Relaxed surfaces of YZr2Sn (Cmcm)

Miller indices refer to the conventional cell with roughly a = 4.4 Å, b = 21.4 Å, c = 4.4 Å. A slab's termination, or an adsorbate's site, needn't be the most stable one. Unless it was free, the lattice is the bulk crystal's, which may come from another functional.

A (001) slab (4 Sn, 4 Y and 8 Zr atoms), relaxed in RPBE:
16
Lattice="4.4294 0 0 2.2147 10.7622 0 0 0 21.9436" pbc="T T F"
Sn 2.215 3.449 7.617
Zr 4.429 1.36 7.731
Y 2.215 6.702 7.799
Zr 4.429 9.71 7.798
Y 4.429 4.103 9.84
Sn 4.429 7.349 9.847
Zr 2.215 9.608 9.844
Zr 2.215 1.203 9.855
Zr 4.429 1.154 12.099
Sn 2.215 3.413 12.096
Y 2.215 6.659 12.104
Zr 4.429 9.559 12.089
Zr 2.215 1.052 14.146
Y 4.429 4.06 14.145
Zr 2.215 9.403 14.213
Sn 4.429 7.313 14.327

A (001) slab with CO added as an adsorbate (1 C, 1 O, 8 Sn, 8 Y and 16 Zr atoms), relaxed in RPBE with the first 16 atoms held:
34
Lattice="8.8588 0 0 2.2147 10.7622 0 0 0 21.9436" pbc="T T F"
Sn 2.215 3.449 6.367
Sn 6.644 3.449 6.367
Zr 4.429 1.36 6.481
Zr 8.859 1.36 6.481
Y 2.215 6.702 6.549
Y 6.644 6.702 6.549
Zr 4.429 9.71 6.548
Zr 8.859 9.71 6.548
Zr 2.215 1.203 8.605
Zr 6.644 1.203 8.605
Y 4.429 4.103 8.59
Y 8.859 4.103 8.59
Sn 4.429 7.349 8.597
Sn 8.859 7.349 8.597
Zr 2.215 9.608 8.594
Zr 6.644 9.608 8.594
Zr 8.857 1.11 10.807
Sn 6.633 3.448 10.826
Y 6.64 6.668 10.831
Zr 8.838 9.618 10.8
Zr 4.398 1.208 10.902
Sn 2.21 3.438 10.885
Y 2.215 6.696 10.872
Zr 4.466 9.593 10.868
Zr 6.711 1.197 12.894
Y 8.824 4.16 12.875
Zr 2.166 9.405 12.941
Zr 2.123 1.137 13.041
Y 4.452 3.86 13.006
Sn 4.48 7.397 13.067
Sn 8.79 7.384 13.056
Zr 6.713 9.725 13.126
C 4.508 1.328 13.383
O 3.643 0.548 14.336

A (001) slab (8 Sn, 8 Y and 16 Zr atoms), relaxed in RPBE with the first 16 atoms held:
32
Lattice="8.8588 0 0 2.2147 10.7622 0 0 0 21.9436" pbc="T T F"
Sn 2.215 3.449 6.367
Sn 6.644 3.449 6.367
Zr 4.429 1.36 6.481
Zr 8.859 1.36 6.481
Y 2.215 6.702 6.549
Y 6.644 6.702 6.549
Zr 4.429 9.71 6.548
Zr 8.859 9.71 6.548
Zr 2.215 1.203 8.605
Zr 6.644 1.203 8.605
Y 4.429 4.103 8.59
Y 8.859 4.103 8.59
Sn 4.429 7.349 8.597
Sn 8.859 7.349 8.597
Zr 2.215 9.608 8.594
Zr 6.644 9.608 8.594
Sn 6.64 3.406 10.84
Zr 4.436 9.562 10.839
Zr 8.85 9.562 10.842
Zr 4.427 1.141 10.861
Zr 8.859 1.156 10.851
Sn 2.216 3.411 10.855
Y 2.214 6.658 10.854
Y 6.644 6.656 10.853
Zr 2.195 1.047 12.903
Zr 6.661 1.047 12.904
Y 4.441 4.048 12.902
Y 8.842 4.058 12.894
Zr 2.216 9.39 12.959
Zr 6.64 9.392 12.975
Sn 4.432 7.306 13.08
Sn 8.856 7.315 13.083
